Relaxed structures: P63/mmc Ti3AlC2(0001) on Pbcn W2C(010)

6 cells of Ti3AlC2(0001) on 2 of W2C(010), with [1-100] along [001]; the film is strained by +2.3% and −2.2% in the plane and +0.1% along its normal. The learned potential PET-MAD placed the film on the substrate, for up to three pairs of terminations. DFT then relaxed up to 6 Å on each side of the interface, with the rest of the substrate held and the rest of the film rigid, and the same atoms of each slab alone.

The interface (12 Al, 40 C, 36 Ti and 32 W atoms), relaxed in r2SCAN+rVV10:
120
Lattice="0 5.1941 0 -9.4096 0 0 0 0 43.2" pbc="T T F"
C -7.061 1.294 7.063
C -2.356 1.294 7.063
W -5.804 2.858 7.404
W -1.1 2.858 7.404
W -8.311 4.918 7.406
W -3.607 4.918 7.406
W -5.789 0.4 8.627
W -1.085 0.4 8.627
W -8.322 2.187 8.628
W -3.617 2.187 8.628
C -7.056 3.89 8.636
C -2.351 3.89 8.636
C -4.705 1.295 10.217
C 0 1.295 10.217
W -5.922 3.035 10.222
W -1.218 3.035 10.222
W -8.194 4.747 10.219
W -3.489 4.747 10.219
W -5.921 0.425 11.697
W -1.216 0.425 11.697
W -8.195 2.166 11.697
W -3.49 2.166 11.697
C -4.705 3.893 11.693
C 0 3.893 11.693
W -1.147 3.033 13.246
W -8.274 4.752 13.25
C -7.045 1.29 13.25
C -2.369 1.3 13.251
W -5.825 3.02 13.264
W -3.581 4.76 13.261
W -5.815 0.42 14.706
W -1.134 0.413 14.668
W -8.284 2.173 14.669
W -3.599 2.173 14.71
C -7.035 3.88 14.759
C -2.378 3.903 14.768
C -0.006 1.286 16.221
C -4.702 1.294 16.328
W -1.208 3.031 16.3
W -8.201 4.739 16.284
W -5.926 3.031 16.363
W -3.477 4.752 16.379
W -6.015 0.343 17.556
W -1.195 0.351 17.57
W -8.2 2.207 17.552
W -3.389 2.26 17.568
C -9.404 3.867 17.923
C -4.746 3.872 18.081
Ti -0.897 2.53 19.724
Ti -8.723 5.112 19.745
Ti -7.072 2.465 19.943
Ti -2.51 5.16 19.904
Ti -4.055 2.544 20.03
Ti -5.524 5.076 20.04
C -8.726 1.66 20.923
C -0.885 4.261 20.922
C -2.438 1.668 21.005
C -7.167 4.247 20.957
C -5.579 1.642 21.076
C -3.978 4.263 21.087
Ti -0.859 0.798 22.226
Ti -8.732 3.386 22.226
Ti -7.182 0.782 22.287
Ti -3.994 0.797 22.329
Ti -5.598 3.381 22.335
Ti -2.405 3.391 22.271
C -7.162 2.519 23.571
C -4.007 2.525 23.591
C -0.866 2.517 23.562
C -8.725 5.114 23.555
C -5.586 5.118 23.584
C -2.427 5.118 23.584
Ti -8.716 1.663 24.652
Ti -5.58 1.663 24.652
Ti -2.443 1.663 24.652
Ti -7.148 4.261 24.652
Ti -4.012 4.261 24.652
Ti -0.875 4.261 24.652
Al -7.149 0.806 26.937
Al -4.012 0.806 26.937
Al -0.875 0.806 26.937
Al -8.717 3.403 26.937
Al -5.58 3.403 26.937
Al -2.444 3.403 26.937
Ti -8.716 1.664 29.223
Ti -5.58 1.664 29.223
Ti -2.443 1.664 29.223
Ti -7.148 4.261 29.223
Ti -4.012 4.261 29.223
Ti -0.875 4.261 29.223
C -7.148 2.521 30.301
C -4.012 2.521 30.301
C -0.875 2.521 30.301
C -8.717 5.118 30.301
C -5.58 5.118 30.301
C -2.444 5.118 30.301
Ti -7.149 0.788 31.592
Ti -4.012 0.788 31.592
Ti -0.876 0.788 31.592
Ti -8.717 3.385 31.592
Ti -5.58 3.385 31.592
Ti -2.444 3.385 31.592
C -8.717 1.651 32.875
C -5.58 1.651 32.875
C -2.444 1.651 32.875
C -7.149 4.248 32.875
C -4.012 4.248 32.875
C -0.875 4.248 32.875
Ti -7.149 2.51 33.961
Ti -4.013 2.51 33.961
Ti -0.876 2.51 33.961
Ti -8.717 5.107 33.961
Ti -5.581 5.107 33.961
Ti -2.444 5.107 33.961
Al -7.145 0.743 36.199
Al -4.009 0.743 36.199
Al -0.872 0.743 36.199
Al -8.713 3.34 36.199
Al -5.577 3.34 36.199
Al -2.44 3.34 36.199

The strained slab of P63/mmc Ti3AlC2(0001) alone (12 Al, 24 C and 36 Ti atoms), relaxed in r2SCAN+rVV10:
72
Lattice="0 5.1941 0 -9.4096 0 0 0 0 30.24" pbc="T T F"
Ti -7.164 2.489 7.002
Ti -4.028 2.489 7.002
Ti -0.891 2.489 7.002
Ti -8.733 5.086 7.002
Ti -5.596 5.086 7.002
Ti -2.459 5.086 7.002
C -8.733 1.636 8.02
C -5.596 1.636 8.02
C -2.459 1.636 8.02
C -7.164 4.233 8.02
C -4.028 4.233 8.02
C -0.891 4.233 8.02
Ti -7.164 0.771 9.349
Ti -4.028 0.771 9.348
Ti -0.891 0.771 9.348
Ti -8.733 3.368 9.348
Ti -5.596 3.368 9.348
Ti -2.46 3.368 9.348
C -7.164 2.503 10.629
C -4.028 2.503 10.629
C -0.891 2.503 10.629
C -8.733 5.1 10.629
C -5.596 5.1 10.629
C -2.459 5.1 10.629
Ti -8.733 1.647 11.703
Ti -5.596 1.647 11.703
Ti -2.459 1.647 11.703
Ti -7.164 4.244 11.703
Ti -4.028 4.244 11.703
Ti -0.891 4.244 11.703
Al -7.165 0.789 13.988
Al -4.028 0.789 13.988
Al -0.892 0.789 13.988
Al -8.733 3.386 13.988
Al -5.596 3.386 13.988
Al -2.46 3.386 13.988
Ti -8.733 1.647 16.273
Ti -5.596 1.647 16.273
Ti -2.46 1.647 16.273
Ti -7.164 4.244 16.273
Ti -4.028 4.244 16.273
Ti -0.891 4.244 16.273
C -7.165 2.504 17.351
C -4.028 2.504 17.351
C -0.891 2.504 17.351
C -8.733 5.101 17.351
C -5.596 5.101 17.351
C -2.46 5.101 17.351
Ti -7.165 0.771 18.643
Ti -4.028 0.771 18.643
Ti -0.892 0.771 18.643
Ti -8.733 3.368 18.643
Ti -5.596 3.368 18.643
Ti -2.46 3.368 18.643
C -8.733 1.634 19.926
C -5.596 1.634 19.926
C -2.46 1.634 19.926
C -7.165 4.231 19.926
C -4.028 4.231 19.926
C -0.892 4.231 19.926
Ti -7.165 2.493 21.012
Ti -4.029 2.493 21.012
Ti -0.892 2.493 21.012
Ti -8.733 5.09 21.012
Ti -5.597 5.09 21.012
Ti -2.461 5.09 21.012
Al -7.161 0.726 23.25
Al -4.025 0.726 23.25
Al -0.888 0.726 23.25
Al -8.73 3.323 23.25
Al -5.593 3.323 23.25
Al -2.457 3.323 23.25

The interface (12 Al, 40 C, 36 Ti and 32 W atoms), relaxed in r2SCAN+rVV10:
120
Lattice="0 5.1941 0 -9.4096 0 0 0 0 43.2" pbc="T T F"
C -7.062 3.896 7.053
C -2.357 3.896 7.053
W -6.066 0.396 7.34
W -1.361 0.396 7.34
W -8.04 2.192 7.343
W -3.335 2.192 7.343
C -4.706 1.294 8.68
C -0.001 1.294 8.68
W -5.897 3.009 8.687
W -1.192 3.009 8.687
W -8.216 4.775 8.688
W -3.511 4.775 8.688
W -5.91 0.425 10.209
W -1.205 0.425 10.209
W -8.207 2.167 10.207
W -3.502 2.167 10.207
C -4.705 3.893 10.196
C 0 3.893 10.196
C -7.057 1.299 11.746
C -2.352 1.299 11.746
W -5.844 3.02 11.72
W -1.139 3.02 11.72
W -8.271 4.77 11.722
W -3.566 4.77 11.722
W -5.867 0.407 13.227
W -1.146 0.419 13.246
W -8.252 2.164 13.245
W -3.551 2.18 13.224
C -7.067 3.888 13.205
C -2.338 3.89 13.202
C -4.732 1.287 14.746
W -1.174 2.992 14.744
W -3.496 4.79 14.723
C -9.378 1.284 14.789
W -5.923 2.991 14.754
W -8.211 4.756 14.776
W -3.527 2.157 16.235
C -4.711 3.897 16.18
W -1.168 0.41 16.288
C -9.4 3.861 16.291
W -5.858 0.466 16.368
W -8.239 2.089 16.396
W -5.931 3.046 17.638
W -1.373 2.997 17.624
W -3.424 4.749 17.582
W -8.006 4.675 17.655
C -2.449 1.3 17.865
C -7.023 1.304 18.135
Ti -5.522 0.665 19.786
Ti -2.191 0.732 19.922
Ti -3.835 3.294 19.904
Ti -8.513 0.748 19.971
Ti -6.998 3.265 20.029
Ti -0.637 3.349 20.071
C -5.406 2.403 21.029
C -2.259 2.452 21.048
C -3.835 5.035 20.963
C -8.529 2.45 21.108
C -6.961 5.049 21.052
C -0.673 5.081 21.07
Ti -6.94 1.569 22.338
Ti -3.84 1.567 22.279
Ti -5.38 4.172 22.299
Ti -2.282 4.185 22.327
Ti -0.7 1.589 22.352
Ti -8.51 4.195 22.361
C -8.528 0.72 23.631
C -5.384 0.705 23.618
C -2.262 0.715 23.617
C -6.951 3.309 23.627
C -3.826 3.307 23.61
C -0.696 3.319 23.633
Ti -8.528 2.454 24.699
Ti -5.392 2.454 24.699
Ti -2.255 2.454 24.699
Ti -6.96 5.052 24.699
Ti -3.824 5.052 24.699
Ti -0.687 5.052 24.699
Al -6.96 1.597 26.984
Al -3.824 1.597 26.984
Al -0.687 1.597 26.984
Al -8.529 4.194 26.984
Al -5.392 4.194 26.984
Al -2.256 4.194 26.984
Ti -8.528 2.455 29.27
Ti -5.392 2.455 29.27
Ti -2.255 2.455 29.27
Ti -6.96 5.052 29.27
Ti -3.824 5.052 29.27
Ti -0.687 5.052 29.27
C -8.529 0.715 30.348
C -5.392 0.715 30.348
C -2.256 0.715 30.348
C -6.96 3.312 30.348
C -3.824 3.312 30.348
C -0.687 3.312 30.348
Ti -6.961 1.579 31.64
Ti -3.824 1.579 31.64
Ti -0.688 1.579 31.64
Ti -8.529 4.176 31.64
Ti -5.392 4.176 31.64
Ti -2.256 4.176 31.64
C -8.529 2.442 32.922
C -5.392 2.442 32.922
C -2.256 2.442 32.922
C -6.96 5.039 32.922
C -3.824 5.039 32.922
C -0.687 5.039 32.922
Ti -8.529 0.704 34.008
Ti -5.393 0.704 34.008
Ti -2.256 0.704 34.008
Ti -6.961 3.301 34.008
Ti -3.825 3.301 34.008
Ti -0.688 3.301 34.008
Al -6.957 1.534 36.246
Al -3.821 1.534 36.246
Al -0.684 1.534 36.246
Al -8.525 4.131 36.246
Al -5.389 4.131 36.246
Al -2.252 4.131 36.246

The interface (12 Al, 40 C, 36 Ti and 32 W atoms), relaxed in r2SCAN+rVV10:
120
Lattice="0 5.1941 0 -9.4096 0 0 0 0 43.2" pbc="T T F"
C -7.062 3.896 7.214
C -2.357 3.896 7.214
W -6.066 0.396 7.5
W -1.361 0.396 7.5
W -8.04 2.192 7.504
W -3.335 2.192 7.504
C -4.706 1.294 8.841
C -0.001 1.294 8.841
W -5.897 3.009 8.848
W -1.192 3.009 8.848
W -8.216 4.775 8.85
W -3.511 4.775 8.85
W -5.91 0.425 10.37
W -1.205 0.425 10.37
W -8.207 2.167 10.368
W -3.502 2.167 10.368
C -4.705 3.893 10.357
C 0 3.893 10.357
C -7.057 1.299 11.907
C -2.352 1.299 11.907
W -5.844 3.02 11.881
W -1.139 3.02 11.881
W -8.271 4.77 11.883
W -3.566 4.77 11.883
W -5.844 0.418 13.388
W -1.156 0.422 13.393
W -8.252 2.18 13.392
W -3.549 2.186 13.395
C -7.057 3.901 13.369
C -2.348 3.896 13.376
C -4.678 1.315 14.92
C -0.009 1.294 14.903
W -5.891 3.039 14.915
W -1.215 3.019 14.949
W -8.196 4.769 14.938
W -3.48 4.794 14.935
W -5.907 0.426 16.354
W -1.186 0.438 16.413
W -8.233 2.152 16.383
W -3.485 2.21 16.434
C -9.391 3.91 16.473
C -4.687 3.919 16.453
W -5.993 2.971 17.816
W -1.24 3.071 17.907
W -8.048 4.705 17.896
W -3.518 4.913 17.898
C -7.035 1.246 18.005
C -2.308 1.35 18.038
Al -8.008 1.872 19.683
Al -4.55 1.789 19.895
Al -5.809 4.439 19.904
Al -1.766 1.406 20.032
Al -0.046 4.306 20.065
Al -2.737 3.956 20.171
Ti -9.315 2.478 22.222
Ti -6.155 2.482 22.198
Ti -7.709 5.09 22.191
Ti -4.556 5.086 22.235
Ti -3.035 2.468 22.308
Ti -1.442 5.082 22.321
C -9.261 0.749 23.319
C -6.154 0.753 23.298
C -7.723 3.347 23.279
C -4.607 3.348 23.326
C -3.023 0.736 23.361
C -1.444 3.332 23.354
Ti -7.715 1.614 24.592
Ti -4.598 1.61 24.616
Ti -1.438 1.613 24.631
Ti -9.271 4.206 24.61
Ti -6.155 4.21 24.596
Ti -3.021 4.206 24.631
C -9.286 2.479 25.904
C -6.15 2.479 25.904
C -3.013 2.479 25.904
C -7.718 5.076 25.904
C -4.581 5.076 25.904
C -1.445 5.076 25.904
Ti -9.286 0.739 26.982
Ti -6.15 0.739 26.982
Ti -3.013 0.739 26.982
Ti -7.718 3.336 26.982
Ti -4.581 3.336 26.982
Ti -1.445 3.336 26.982
Al -7.718 1.597 29.267
Al -4.582 1.597 29.267
Al -1.445 1.597 29.267
Al -9.287 4.194 29.267
Al -6.15 4.194 29.267
Al -3.013 4.194 29.267
Ti -9.286 0.739 31.552
Ti -6.15 0.739 31.552
Ti -3.013 0.739 31.552
Ti -7.718 3.336 31.552
Ti -4.581 3.336 31.552
Ti -1.445 3.336 31.552
C -9.285 2.48 32.625
C -6.149 2.48 32.625
C -3.012 2.48 32.625
C -7.717 5.077 32.625
C -4.58 5.077 32.625
C -1.444 5.077 32.625
Ti -7.719 1.619 33.903
Ti -4.583 1.619 33.903
Ti -1.446 1.619 33.903
Ti -9.287 4.216 33.903
Ti -6.151 4.216 33.903
Ti -3.014 4.216 33.903
C -9.286 0.756 35.224
C -6.149 0.756 35.224
C -3.013 0.756 35.224
C -7.718 3.353 35.224
C -4.581 3.353 35.224
C -1.445 3.353 35.224
Ti -9.287 2.502 36.262
Ti -6.151 2.502 36.262
Ti -3.014 2.502 36.262
Ti -7.719 5.099 36.262
Ti -4.582 5.099 36.262
Ti -1.446 5.099 36.262

The strained slab of P63/mmc Ti3AlC2(0001) alone (12 Al, 24 C and 36 Ti atoms), relaxed in r2SCAN+rVV10:
72
Lattice="0 5.1941 0 -9.4096 0 0 0 0 30.24" pbc="T T F"
Al -7.566 1.743 6.994
Al -4.43 1.743 6.995
Al -1.294 1.742 6.994
Al -9.135 4.34 6.995
Al -5.998 4.34 6.995
Al -2.862 4.34 6.994
Ti -9.135 2.579 9.221
Ti -5.999 2.579 9.221
Ti -2.862 2.579 9.221
Ti -7.567 5.176 9.222
Ti -4.431 5.176 9.221
Ti -1.294 5.176 9.222
C -9.135 0.842 10.315
C -5.999 0.841 10.315
C -2.862 0.841 10.315
C -7.567 3.438 10.315
C -4.431 3.438 10.314
C -1.294 3.438 10.315
Ti -7.567 1.706 11.595
Ti -4.431 1.706 11.595
Ti -1.294 1.706 11.595
Ti -9.135 4.303 11.595
Ti -5.999 4.303 11.595
Ti -2.862 4.303 11.595
C -9.135 2.573 12.89
C -5.999 2.573 12.89
C -2.862 2.573 12.89
C -7.567 5.17 12.89
C -4.431 5.17 12.89
C -1.294 5.17 12.89
Ti -9.135 0.833 13.968
Ti -5.999 0.833 13.968
Ti -2.862 0.833 13.968
Ti -7.567 3.43 13.968
Ti -4.431 3.43 13.968
Ti -1.294 3.43 13.968
Al -7.567 1.692 16.254
Al -4.431 1.692 16.254
Al -1.294 1.692 16.254
Al -9.136 4.289 16.254
Al -5.999 4.289 16.254
Al -2.863 4.289 16.254
Ti -9.136 0.834 18.539
Ti -5.999 0.834 18.539
Ti -2.862 0.834 18.539
Ti -7.567 3.431 18.539
Ti -4.431 3.431 18.539
Ti -1.294 3.431 18.539
C -9.134 2.574 19.612
C -5.998 2.574 19.612
C -2.861 2.574 19.612
C -7.566 5.171 19.612
C -4.43 5.171 19.612
C -1.293 5.171 19.612
Ti -7.569 1.713 20.889
Ti -4.432 1.713 20.889
Ti -1.295 1.713 20.889
Ti -9.137 4.31 20.889
Ti -6 4.31 20.889
Ti -2.864 4.31 20.889
C -9.135 0.85 22.211
C -5.999 0.85 22.211
C -2.862 0.85 22.211
C -7.567 3.447 22.211
C -4.431 3.447 22.211
C -1.294 3.447 22.211
Ti -9.137 2.596 23.248
Ti -6 2.596 23.248
Ti -2.864 2.596 23.248
Ti -7.568 5.193 23.248
Ti -4.432 5.193 23.248
Ti -1.295 5.193 23.248
